Relaxed structures from a DFT study of these cases:
- an O vacancy with added N near the interface of amorphous Al2O3 on amorphous InGa3Zn2O8
- an O vacancy near the interface of amorphous Al2O3 on amorphous InGa3Zn2O8

They can include metastable forms and reference structures, such as a clean host or a free molecule. Learned potentials proposed many of the starting structures, and made any amorphous part.

A periodic cell (Al52Ga30In10NO157Zn20, net moment 1 μB), relaxed in HSE06:
270
Lattice="11 0 0 0 11 0 0 0 25.3497" pbc="T T T"
O 7.879 9.369 0.219
Ga 8.366 3.985 0.293
O 0.304 9.935 0.29
In 2.549 3.907 0.406
Zn 7.519 0.296 0.645
Zn 3.606 0.694 0.699
O 5.617 7.221 0.685
Ga 5.551 5.26 0.939
Ga 9.602 9.107 0.932
Ga 3.465 7.358 0.993
O 3.7 5.484 1.106
O 8.992 5.532 1.132
O 5.82 3.187 1.189
O 1.544 7.753 1.185
In 0.023 6.227 1.271
O 9.007 2.887 1.617
O 2.996 2.319 1.68
Zn 10.956 2.908 1.695
O 3.302 10.119 1.745
O 0.365 1.023 1.765
Zn 1.453 9.716 1.913
O 9.001 10.555 2.134
O 6.302 0.356 2.178
O 0.774 4.506 2.35
O 9.895 7.818 2.33
Ga 6.064 2.097 2.612
O 6.001 5.528 2.769
Zn 8.332 6.411 2.79
O 3.957 7.823 2.756
Ga 10.292 0.399 3.149
O 7.271 8.005 3.086
Zn 8.723 3.631 3.344
Ga 5.637 7.302 3.331
Ga 2.846 2.032 3.463
Ga 3.871 9.886 3.46
In 7.308 10.015 3.454
O 0.386 9.86 3.604
O 7.287 2.426 3.948
O 4.672 2.546 3.853
Zn 4.796 4.584 3.905
O 0.962 6.75 3.872
Ga 10.723 8.101 3.97
O 2.883 0.366 4.13
Ga 1.284 4.838 4.088
O 9.995 1.865 4.283
O 8.687 5.232 4.319
Zn 2.816 7.151 4.294
O 5.445 9.752 4.378
O 1.779 2.971 4.574
O 3.121 5.229 4.659
O 8.643 10.673 4.942
O 2.98 8.929 5.008
O 5.162 7.219 5.148
Zn 1.626 10.351 5.131
Ga 8.299 1.502 5.235
Ga 5.481 2.448 5.567
O 5.901 4.255 5.615
O 10.014 8.009 5.623
O 0.525 4.707 5.814
Zn 10.672 2.937 5.894
Ga 4.639 8.849 5.966
O 6.637 1.146 6.129
In 7.784 4.984 6.231
Zn 4.781 5.863 6.407
O 8.742 2.845 6.51
In 2.429 3.848 6.525
Zn 10.736 6.335 6.601
O 4.042 2.438 6.731
In 9.092 9.552 6.701
O 0.578 10.29 6.691
O 4.536 10.439 6.978
O 7.069 9.158 7.213
O 0.94 2.48 7.448
Ga 6.302 10.808 7.407
O 9.185 5.7 7.478
O 1.334 7.063 7.452
O 6.287 6.01 7.643
O 3.611 5.08 7.726
Zn 1.455 0.599 7.785
O 4.213 8.04 7.762
Ga 0.851 8.747 7.776
O 8.827 0.239 8.087
Ga 4.422 1.911 8.444
O 10.101 8.804 8.436
In 8.021 2.21 8.499
Ga 3.846 9.775 8.644
O 6.104 1.165 8.708
Zn 2.86 6.691 8.704
In 6.153 7.81 8.782
O 3.13 0.722 8.867
Ga 5.418 4.822 8.933
O 2.028 9.506 8.914
O 7.097 3.989 9.028
Ga 0.352 2.746 9.223
Zn 8.751 5.133 9.261
O 9.631 3.215 9.533
O 4.462 3.288 9.646
O 5.47 9.703 9.604
O 0.243 0.869 9.675
O 1.591 3.948 9.846
Ga 9.569 10.959 9.795
O 4.822 6.287 9.944
O 7.769 7.272 9.944
Ga 9.481 7.893 9.897
Zn 1.925 0.048 10.364
O 10.066 6.235 10.36
Zn 6.263 0.249 10.579
O 8.196 1.023 10.562
O 2.097 6.899 10.631
Ga 3.06 3.331 10.833
O 9.772 9.473 10.945
In 0.716 5.393 11.206
O 2.956 9.789 11.346
O 2.423 1.73 11.513
In 9.145 2.609 11.682
Ga 4.384 6.357 11.749
Zn 7.788 6.317 11.764
Ga 2.154 8.275 11.893
O 3.539 4.648 12.039
O 5.295 0.993 12.091
O 10.964 3.561 12.057
O 8.15 4.442 12.105
O 6.019 6.945 12.368
Zn 3.663 0.11 12.568
O 10.285 1.079 12.793
Ga 1.066 1.515 12.807
Ga 9.815 9.099 12.795
O 8.426 7.891 12.912
O 3.447 7.46 12.967
O 0.581 8.31 12.974
O 0.67 5.636 13.302
O 1.949 0.034 13.537
Ga 6.174 1.808 13.453
Ga 6.674 8.261 13.537
O 8.017 2.083 13.604
O 5.973 3.626 13.668
Al 0.129 4.056 13.835
Zn 4.098 4.096 13.775
Al 7.807 4.081 13.806
O 6.521 10.053 13.826
O 1.357 2.789 14.033
Al 0.671 7.053 14.28
O 9.682 10.055 14.357
Ga 9.421 0.98 14.562
O 9.51 4.005 14.564
O 7.487 5.628 14.687
Al 3.727 7.494 14.788
O 4.16 5.695 14.989
O 5.7 7.621 15.05
O 3.351 9.286 15.114
O 5.515 1.335 15.169
Al 1.986 10.458 15.18
O 2.067 6.831 15.287
O 10.248 7.293 15.256
Al 6.48 10.81 15.389
O 3.29 3.42 15.524
Al 5.866 5.786 15.541
Al 1.472 2.517 15.816
Al 2.518 5.132 15.844
Al 8.66 6.527 15.771
Al 9.909 9.005 15.798
O 8.083 0.381 15.925
O 10.543 1.929 15.863
O 0.816 4.303 15.855
O 2.279 0.948 16.061
O 8.258 8.29 16.105
O 0.615 9.656 16.063
Al 4.807 2.705 16.186
Al 9.829 3.614 16.368
O 5.833 4.13 16.431
O 5.759 9.755 16.591
Al 4.078 9.327 16.745
Al 6.619 8.143 16.85
O 8.149 2.937 16.91
O 9.058 5.237 16.925
O 6.785 6.349 16.998
O 4.106 7.627 17.069
Al 7.339 4.529 17.344
Al 8.054 1.288 17.456
O 2.582 5.302 17.595
O 2.912 10.181 17.639
O 4.353 1.961 17.687
O 1.609 2.583 17.769
Al 1.135 9.611 17.799
Al 2.732 1.023 17.907
Al 2.885 6.96 18.126
O 10.42 3.514 18.195
O 6.618 0.699 18.317
Al 1.197 4.371 18.336
O 1.46 7.961 18.274
O 10.288 9.122 18.291
O 9.458 0.889 18.468
Al 0.022 1.847 18.533
O 6.994 8.618 18.53
O 0.966 0.224 18.597
O 0.135 5.785 18.617
Al 9.499 5.072 19.009
Al 10.817 7.475 19.059
Al 5.189 1.588 19.23
N 7.618 4.562 19.168
Al 6.468 10.164 19.346
O 9.035 6.882 19.367
Al 9.586 10.361 19.375
O 3.428 0.93 19.675
O 4.851 9.321 19.693
O 3.491 6.775 19.764
Al 7.441 7.423 19.762
O 6.008 6.378 20.017
O 1.934 4.282 20.073
O 8.064 10.25 20.222
O 0.575 1.921 20.252
O 6.016 2.829 20.25
Al 1.121 0.176 20.477
Al 6.243 4.641 20.5
Al 4.892 7.731 20.511
O 5.719 0.414 20.58
O 2.217 9.738 20.63
O 9.96 4.691 20.724
Al 3.897 10.486 20.674
Al 3.019 5.476 20.836
O 0.3 7.491 20.767
O 10.548 10.391 20.82
Al 1.42 3.039 21.246
O 6.822 8.29 21.271
O 4.455 4.6 21.39
Al 6.679 1.676 21.568
Al 0.185 5.808 21.594
Al 1.839 8.164 21.564
O 3.779 8.179 21.87
Al 7.783 9.637 21.869
O 8.357 2.368 21.983
O 7.281 4.908 22.044
O 1.943 6.272 21.98
Al 8.934 4.221 22.082
O 2.813 2.456 22.241
O 1.129 0.451 22.277
O 0.598 4.003 22.439
O 3.997 10.923 22.497
Al 10.757 10.247 22.62
O 7.045 0.057 22.711
Al 4.259 3.385 22.659
O 9.236 9.115 22.756
O 5.726 2.426 22.887
O 9.906 5.992 22.852
Al 2.595 0.851 23.048
O 0.947 8.88 23.061
Al 6.686 5.785 23.449
O 5.102 6.36 23.445
Al 4.302 7.864 23.492
Al 5.45 10.802 23.522
Al 8.829 1.803 23.603
Al 9.371 7.497 23.553
O 10.107 0.599 23.92
O 9.358 3.628 23.936
O 7.692 7.136 24.014
O 5.536 9.096 24.004
Al 0.13 4.025 24.085
O 4.134 3.473 24.427
O 2.991 8.051 24.639
O 2.185 0.599 24.706
Al 5.779 2.556 24.774
Al 1.154 8.434 24.797
O 5.208 0.818 24.937
O 7.599 1.919 24.868
O 6.752 4.633 24.854
O 0.992 5.205 25.032
O 10.373 7.744 24.996
Al 6.684 8.2 25.037
O 0.611 2.655 25.106
Al 0.49 0.796 25.259

A periodic cell (Al52Ga30In10NO157Zn20, net moment 1 μB), relaxed in HSE06:
270
Lattice="11 0 0 0 11 0 0 0 25.3497" pbc="T T T"
Ga 8.373 3.934 0.217
O 7.861 9.369 0.233
O 0.28 9.91 0.276
In 2.53 3.903 0.393
Zn 7.528 0.311 0.7
Zn 3.584 0.697 0.68
O 5.615 7.198 0.729
Ga 9.581 9.091 0.928
Ga 5.539 5.242 0.951
Ga 3.435 7.337 0.985
O 3.683 5.47 1.121
O 8.944 5.49 1.145
O 5.774 3.187 1.199
In 10.972 6.196 1.246
O 1.51 7.722 1.184
O 8.982 2.859 1.597
O 0.344 1.001 1.736
O 2.962 2.321 1.678
Zn 10.933 2.89 1.659
O 3.279 10.137 1.751
Zn 1.438 9.701 1.888
O 8.979 10.546 2.145
O 6.279 0.359 2.197
O 9.87 7.805 2.333
O 0.72 4.494 2.361
Ga 6.041 2.103 2.616
O 5.984 5.515 2.787
Zn 8.301 6.421 2.766
O 3.925 7.827 2.751
Ga 10.289 0.394 3.128
O 7.244 8.006 3.108
Zn 8.681 3.682 3.271
Ga 5.607 7.295 3.305
Ga 2.819 2.034 3.46
Ga 3.847 9.896 3.46
In 7.284 10.012 3.47
O 0.372 9.851 3.592
O 4.649 2.55 3.86
O 7.279 2.454 3.937
Zn 4.765 4.584 3.904
O 0.948 6.746 3.904
Ga 10.708 8.094 3.963
O 2.865 0.374 4.144
Ga 1.254 4.837 4.087
O 10.004 1.835 4.287
O 8.69 5.246 4.302
Zn 2.804 7.149 4.294
O 5.415 9.771 4.393
O 1.755 2.969 4.583
O 3.098 5.22 4.669
O 2.952 8.931 5.014
O 8.607 10.678 4.957
O 5.127 7.225 5.136
Zn 1.594 10.351 5.116
Ga 8.302 1.524 5.207
Ga 5.471 2.464 5.564
O 5.899 4.267 5.619
O 10.03 8.034 5.638
O 0.52 4.709 5.829
Zn 10.7 2.916 5.863
Ga 4.607 8.854 5.958
O 6.639 1.174 6.124
In 7.803 4.984 6.2
Zn 4.803 5.869 6.407
O 8.75 2.864 6.491
In 2.434 3.871 6.522
Zn 10.744 6.348 6.59
O 4.041 2.449 6.743
In 9.105 9.579 6.702
O 0.592 10.308 6.709
O 4.532 10.443 6.987
O 7.088 9.181 7.237
Ga 6.3 10.823 7.372
O 0.954 2.485 7.453
O 9.176 5.737 7.462
O 1.317 7.076 7.495
O 6.305 6.017 7.648
O 3.627 5.094 7.732
Zn 1.5 0.619 7.772
O 4.22 8.049 7.768
Ga 0.858 8.77 7.792
O 8.861 0.268 8.08
Ga 4.439 1.923 8.45
In 8.033 2.217 8.467
O 10.109 8.868 8.473
O 6.118 1.161 8.701
Zn 2.882 6.712 8.688
Ga 3.861 9.782 8.66
In 6.173 7.824 8.774
O 3.146 0.738 8.889
Ga 5.441 4.834 8.935
O 2.045 9.515 8.934
O 7.115 3.989 9.053
Ga 0.365 2.749 9.225
Zn 8.776 5.129 9.227
O 9.638 3.216 9.516
O 5.469 9.692 9.634
O 0.259 0.881 9.703
O 4.487 3.3 9.655
O 1.62 3.956 9.833
Ga 9.597 10.946 9.78
Ga 9.494 7.912 9.908
O 4.863 6.298 9.958
O 7.78 7.304 9.964
O 10.083 6.244 10.337
Zn 1.932 0.059 10.374
Zn 6.286 0.239 10.566
O 8.214 1.004 10.563
O 2.149 6.92 10.643
Ga 3.085 3.348 10.835
O 9.79 9.478 10.977
In 0.753 5.423 11.15
O 2.977 9.817 11.367
O 2.446 1.762 11.545
In 9.133 2.592 11.656
Zn 7.817 6.312 11.737
Ga 4.417 6.369 11.754
Ga 2.208 8.291 11.912
O 10.974 3.546 11.965
O 3.555 4.668 12.047
O 5.321 1.022 12.07
O 8.211 4.46 12.142
O 6.059 6.917 12.402
Zn 3.684 0.155 12.562
O 10.307 1.115 12.829
Ga 1.092 1.55 12.838
Ga 9.853 9.088 12.82
O 8.488 7.846 12.947
O 3.492 7.463 12.995
O 0.629 8.314 12.982
O 0.642 5.634 13.263
Ga 6.19 1.873 13.406
O 1.974 0.075 13.55
Ga 6.731 8.243 13.529
O 8.034 2.111 13.61
O 6.004 3.679 13.657
Al 0.069 4.048 13.679
Al 7.831 4.094 13.829
Zn 4.136 4.16 13.784
O 6.561 10.034 13.779
O 1.311 2.866 14.07
Al 0.72 7.04 14.256
O 9.73 10.032 14.39
Ga 9.452 0.958 14.573
O 9.559 4.029 14.577
O 7.507 5.613 14.789
Al 3.743 7.493 14.838
O 4.228 5.715 15.041
O 5.532 1.374 15.115
O 5.799 7.619 15.099
O 3.368 9.291 15.1
Al 2.015 10.474 15.184
O 2.096 6.774 15.264
O 10.342 7.283 15.286
Al 6.489 10.855 15.307
O 3.322 3.436 15.509
Al 5.902 5.803 15.646
Al 8.793 6.489 15.725
Al 1.477 2.515 15.848
O 8.092 0.354 15.899
O 10.573 1.904 15.868
Al 2.57 5.123 15.896
Al 9.974 8.995 15.865
O 2.322 0.965 16.054
O 0.878 4.276 16.117
O 8.313 8.226 16.079
O 0.671 9.661 16.069
Al 4.824 2.707 16.177
Al 9.896 3.576 16.382
O 5.874 4.131 16.459
O 5.752 9.82 16.499
Al 6.634 8.247 16.705
Al 4.094 9.36 16.735
O 8.185 2.849 16.894
O 9.055 5.175 16.893
O 4.103 7.649 17.004
O 6.765 6.402 17.199
Al 7.41 4.391 17.331
Al 8.069 1.205 17.464
O 2.701 5.314 17.633
O 2.926 10.189 17.634
O 4.392 1.947 17.667
O 1.631 2.529 17.813
Al 1.173 9.6 17.81
Al 2.763 1.02 17.926
O 10.396 3.445 18.217
Al 1.255 4.344 18.248
Al 2.96 6.981 18.165
O 10.286 9.082 18.2
O 6.634 0.64 18.33
O 1.487 7.934 18.25
O 6.952 8.621 18.423
O 9.458 0.805 18.484
O 0.974 0.196 18.616
Al 0.023 1.8 18.57
O 0.179 5.719 18.595
Al 7.321 6.967 18.919
Al 9.558 4.989 19.017
Al 10.829 7.412 18.982
N 7.621 4.581 19.15
O 9.033 6.801 19.117
Al 5.221 1.557 19.218
Al 6.471 10.105 19.395
Al 9.558 10.252 19.373
O 4.829 9.351 19.649
O 3.5 0.91 19.664
O 3.583 6.81 19.787
O 1.97 4.265 20.04
O 6.087 6.459 20.068
O 6.017 2.89 20.172
O 8.055 10.075 20.238
O 0.57 1.897 20.282
Al 1.074 0.15 20.502
Al 6.244 4.702 20.527
O 5.815 0.451 20.624
Al 5.005 7.836 20.647
O 2.184 9.735 20.596
O 9.928 4.676 20.741
O 0.264 7.479 20.698
Al 3.866 10.449 20.682
Al 3.032 5.494 20.8
O 10.521 10.345 20.81
Al 1.418 3.06 21.227
O 4.464 4.618 21.391
Al 6.655 1.802 21.496
Al 1.813 8.148 21.54
Al 0.163 5.813 21.577
O 6.35 8.578 21.619
O 1.921 6.272 21.923
O 3.689 8.231 21.886
Al 7.699 9.574 21.903
O 8.327 2.351 21.977
Al 8.927 4.21 22.149
O 7.258 4.892 22.063
O 2.795 2.439 22.225
O 1.108 0.388 22.296
O 0.602 4.016 22.427
O 4.011 10.935 22.484
Al 4.227 3.389 22.646
Al 10.715 10.181 22.613
O 9.183 9.062 22.736
O 9.897 6.033 22.812
O 7.193 0.11 22.85
O 5.707 2.444 22.857
Al 2.58 0.833 23.041
O 0.898 8.821 23.045
Al 8.531 1.379 23.469
Al 6.646 5.786 23.46
O 5.08 6.418 23.451
Al 4.292 7.937 23.486
Al 5.465 10.821 23.527
Al 9.334 7.479 23.559
O 10.028 0.49 23.881
O 9.331 3.754 23.931
O 7.661 7.122 24.047
Al 0.094 3.99 24.067
O 5.465 9.162 24.149
O 4.107 3.489 24.408
O 2.963 8.042 24.643
O 2.159 0.58 24.697
Al 5.761 2.595 24.77
O 6.697 4.596 24.84
Al 1.128 8.399 24.787
O 5.173 0.867 24.914
O 7.58 1.917 24.87
O 0.967 5.166 25.03
O 10.339 7.72 25.004
O 0.565 2.613 25.073
Al 6.651 8.201 25.064
Al 0.447 0.769 25.219

A periodic cell (Al52Ga30In10NO157Zn20, charge -1), relaxed in HSE06:
270
Lattice="11 0 0 0 11 0 0 0 25.3497" pbc="T T T"
O 7.819 9.351 0.221
O 0.284 10.009 0.25
In 2.456 3.897 0.294
Ga 8.337 4.015 0.283
Zn 7.32 0.267 0.49
Zn 3.576 0.761 0.677
O 5.62 7.174 0.677
Ga 5.497 5.23 0.908
Ga 9.566 9.165 0.933
Ga 3.408 7.333 0.956
O 3.642 5.466 1.059
O 8.934 5.576 1.141
O 5.782 3.18 1.166
O 1.515 7.811 1.182
In 10.977 6.278 1.289
O 8.914 2.918 1.649
Zn 10.87 3 1.573
O 0.315 1.114 1.696
O 2.96 2.374 1.666
O 3.283 10.195 1.746
Zn 1.435 9.776 1.859
O 6.292 0.378 2.163
O 8.99 10.558 2.151
O 0.627 4.555 2.406
O 9.868 7.859 2.361
Ga 6.069 2.119 2.597
O 3.927 7.842 2.709
O 5.947 5.512 2.753
Zn 8.317 6.449 2.793
Ga 10.29 0.462 3.081
O 7.232 8.015 3.103
Zn 8.678 3.688 3.348
Ga 5.6 7.294 3.266
Ga 2.819 2.073 3.44
Ga 3.854 9.945 3.449
In 7.297 10.032 3.426
O 0.383 9.921 3.581
O 4.657 2.566 3.842
Zn 4.753 4.596 3.903
O 0.953 6.795 3.91
O 7.251 2.451 3.981
Ga 10.726 8.161 3.971
O 2.872 0.418 4.144
Ga 1.239 4.87 4.098
O 9.982 1.851 4.298
O 8.659 5.272 4.342
Zn 2.817 7.179 4.263
O 5.425 9.8 4.373
O 1.757 2.996 4.581
O 3.089 5.248 4.669
O 2.961 8.964 4.989
O 8.573 10.674 4.979
O 5.115 7.237 5.109
Zn 1.602 10.389 5.112
Ga 8.297 1.513 5.236
Ga 5.487 2.475 5.544
O 5.881 4.288 5.623
O 10.053 8.061 5.65
O 0.514 4.722 5.839
Zn 10.692 2.932 5.874
Ga 4.619 8.869 5.933
O 6.639 1.193 6.168
In 7.777 4.992 6.243
Zn 4.778 5.903 6.409
O 8.754 2.863 6.515
In 2.441 3.871 6.513
Zn 10.732 6.358 6.594
O 4.052 2.454 6.734
In 9.097 9.581 6.715
O 0.599 10.311 6.708
O 4.542 10.439 6.982
O 7.087 9.175 7.253
Ga 6.305 10.82 7.389
O 0.956 2.491 7.46
O 9.171 5.748 7.486
O 1.308 7.071 7.506
O 3.619 5.099 7.741
O 6.286 6.024 7.651
Zn 1.497 0.62 7.779
O 4.218 8.037 7.757
Ga 0.85 8.769 7.789
O 8.863 0.259 8.102
Ga 4.441 1.915 8.44
In 8.037 2.207 8.499
O 10.108 8.865 8.495
Ga 3.863 9.763 8.646
O 6.117 1.152 8.727
Zn 2.855 6.701 8.726
In 6.168 7.818 8.79
O 3.151 0.722 8.873
Ga 5.418 4.83 8.932
O 2.049 9.497 8.929
O 7.106 3.991 9.02
Ga 0.368 2.732 9.236
Zn 8.778 5.113 9.246
O 9.647 3.21 9.551
O 4.473 3.289 9.65
O 5.468 9.686 9.631
O 0.269 0.858 9.702
Ga 9.606 10.924 9.805
O 1.602 3.93 9.887
Ga 9.493 7.898 9.931
O 4.856 6.289 9.979
O 7.774 7.3 9.982
Zn 1.955 0.018 10.369
O 10.052 6.223 10.391
Zn 6.3 0.225 10.575
O 8.231 0.996 10.582
O 2.101 6.876 10.665
Ga 3.082 3.313 10.855
O 9.793 9.454 11.009
In 0.712 5.376 11.229
O 2.992 9.753 11.355
O 2.462 1.699 11.525
In 9.18 2.562 11.715
Ga 4.46 6.326 11.791
Zn 7.862 6.273 11.758
Ga 2.22 8.235 11.939
O 5.354 0.964 12.107
O 10.973 3.539 12.092
O 3.608 4.615 12.064
O 8.179 4.401 12.159
O 6.1 6.855 12.441
Zn 3.724 0.07 12.563
O 10.334 1.008 12.827
Ga 1.115 1.449 12.829
Ga 9.873 9.055 12.861
O 3.529 7.425 13.014
O 8.522 7.793 12.979
O 0.645 8.283 13.021
O 0.688 5.616 13.322
Ga 6.233 1.777 13.464
O 2.025 10.985 13.544
O 8.075 2.035 13.64
Ga 6.769 8.163 13.6
O 6.035 3.584 13.747
Zn 4.174 4.086 13.794
O 6.578 9.957 13.829
Al 0.182 4.027 13.869
Al 7.847 4.048 13.859
O 1.402 2.745 14.029
Al 0.74 7.025 14.316
O 9.72 9.968 14.448
Ga 9.469 0.884 14.595
O 9.554 3.986 14.607
O 7.523 5.559 14.82
Al 3.805 7.456 14.879
O 4.259 5.648 15.054
O 3.458 9.258 15.136
O 5.56 1.28 15.162
O 5.824 7.539 15.156
Al 2.087 10.414 15.19
O 2.144 6.77 15.291
O 10.359 7.229 15.357
Al 6.511 10.754 15.369
O 3.36 3.375 15.517
Al 5.93 5.707 15.705
Al 1.529 2.482 15.808
O 0.892 4.264 15.833
Al 8.799 6.429 15.772
O 8.106 0.294 15.941
O 10.587 1.87 15.866
Al 2.593 5.082 15.851
O 2.331 0.927 16.043
Al 9.983 8.948 15.957
O 0.716 9.606 16.029
O 8.313 8.155 16.126
Al 4.851 2.634 16.196
Al 9.834 3.496 16.379
O 5.886 4.049 16.56
O 5.804 9.72 16.579
Al 6.661 8.136 16.809
Al 4.137 9.299 16.816
O 8.179 2.79 16.934
O 9.045 5.114 16.959
O 4.096 7.578 17.018
O 6.773 6.288 17.247
Al 8.034 1.144 17.502
Al 7.396 4.289 17.516
O 2.671 5.249 17.593
O 2.92 10.168 17.602
O 4.383 1.869 17.671
O 1.646 2.549 17.752
Al 1.183 9.605 17.767
Al 2.749 0.991 17.904
Al 2.897 6.928 18.124
O 10.277 9.12 18.111
O 10.453 3.463 18.173
O 1.475 7.952 18.24
Al 1.279 4.316 18.316
O 6.624 0.565 18.371
O 9.472 0.824 18.476
Al 0.033 1.794 18.514
O 0.241 5.749 18.503
O 6.946 8.444 18.531
O 0.98 0.204 18.564
Al 9.606 5.088 18.867
Al 7.348 6.732 19.013
Al 10.848 7.429 18.971
O 9.102 6.86 19.059
Al 5.191 1.455 19.219
N 7.699 4.554 19.314
Al 9.561 10.268 19.346
O 4.707 9.286 19.509
Al 6.442 9.913 19.497
O 3.399 0.882 19.663
O 3.486 6.769 19.753
O 1.94 4.253 20.046
O 5.944 6.365 20.041
O 0.557 1.906 20.234
O 5.908 2.769 20.233
O 8.076 10.155 20.226
Al 1.106 0.156 20.456
Al 6.032 4.622 20.489
Al 4.933 7.792 20.526
O 5.662 0.31 20.589
O 9.967 4.763 20.648
O 2.164 9.708 20.586
Al 3.857 10.411 20.648
O 0.252 7.454 20.698
Al 2.974 5.494 20.816
O 10.551 10.334 20.764
Al 8.455 3.985 21.036
Al 1.395 3.035 21.237
O 6.375 8.633 21.304
O 4.374 4.579 21.382
Al 1.786 8.155 21.538
Al 6.587 1.577 21.568
Al 0.166 5.787 21.611
O 8.288 2.318 21.81
O 3.705 8.212 21.839
O 7.163 4.819 21.948
O 1.922 6.3 21.949
Al 7.682 9.604 21.873
O 1.093 0.421 22.25
O 2.784 2.417 22.199
O 0.637 4.051 22.402
O 3.944 10.889 22.488
Al 4.208 3.347 22.637
Al 10.691 10.254 22.586
O 6.994 0.06 22.715
O 9.172 9.099 22.732
O 5.674 2.404 22.856
Al 2.555 0.834 23.017
O 0.872 8.87 23.039
O 10.19 6.05 23.061
Al 6.7 5.725 23.383
O 5.136 6.391 23.377
Al 4.276 7.867 23.442
Al 8.829 1.963 23.541
Al 5.4 10.76 23.501
Al 9.404 7.508 23.571
O 10.069 0.676 23.842
O 7.702 7.101 23.937
Al 10.955 4.335 23.967
O 5.484 9.082 24.05
O 9.318 3.629 24.073
O 4.102 3.465 24.395
O 2.955 8.033 24.604
O 2.157 0.672 24.683
Al 5.772 2.565 24.735
O 7.549 1.914 24.788
O 6.698 4.613 24.819
Al 1.113 8.463 24.783
O 5.2 0.8 24.924
O 0.596 2.793 25.036
Al 6.666 8.142 24.995
O 0.954 5.306 25.061
O 10.316 7.827 25.055
Al 0.447 0.905 25.183
